Relaxed crystal structures

LiCd2GaTe4 (I-42m), relaxed in r2SCAN+rVV10:
{"group": "I-42m", "cell": {"a": 6.439, "c": 12.371}, "sites": [["Li", "2a", 0, 0, 0], ["Ga", "2b", 0, 0, 0.5], ["Cd", "4d", 0, 0.5, 0.25], ["Te", "8i", 0.2585, 0.2585, 0.116]]}

MgIn2Te4 (I-42m), relaxed in r2SCAN+rVV10:
{"group": "I-42m", "cell": {"a": 6.239, "c": 12.611}, "sites": [["Mg", "2a", 0, 0, 0], ["In", "4d", 0, 0.5, 0.25], ["Te", "8i", 0.273, 0.273, 0.1129]]}

ZnIn2Te4 (I-42m), relaxed in r2SCAN+rVV10:
{"group": "I-42m", "cell": {"a": 6.195, "c": 12.246}, "sites": [["Zn", "2a", 0, 0, 0], ["In", "4d", 0, 0.5, 0.25], ["Te", "8i", 0.2637, 0.2637, 0.1073]]}

ZnGa2Te4 (I-42m), relaxed in r2SCAN+rVV10:
{"group": "I-42m", "cell": {"a": 5.905, "c": 12.02}, "sites": [["Zn", "2a", 0, 0, 0], ["Ga", "4d", 0, 0.5, 0.25], ["Te", "8i", 0.268, 0.268, 0.1164]]}

ZnGa2Te4 (Pc), relaxed in r2SCAN+rVV10:
{"group": "Pn", "cell": {"a": 8.405, "b": 7.247, "c": 6.934, "beta": 90.17}, "sites": [["Zn", "2a", 0.75, 0.3365, 0], ["Ga", "2a", 0.5003, 0.8244, 0.0004], ["Ga", "2a", 0.2519, 0.333, 0.0007], ["Te", "2a", -0.0006, 0.8382, 0.3525], ["Te", "2a", 0.5017, 0.851, 0.3801], ["Te", "2a", 0.2683, 0.3192, 0.3809], ["Te", "2a", 0.7333, 0.3249, 0.3821]]}
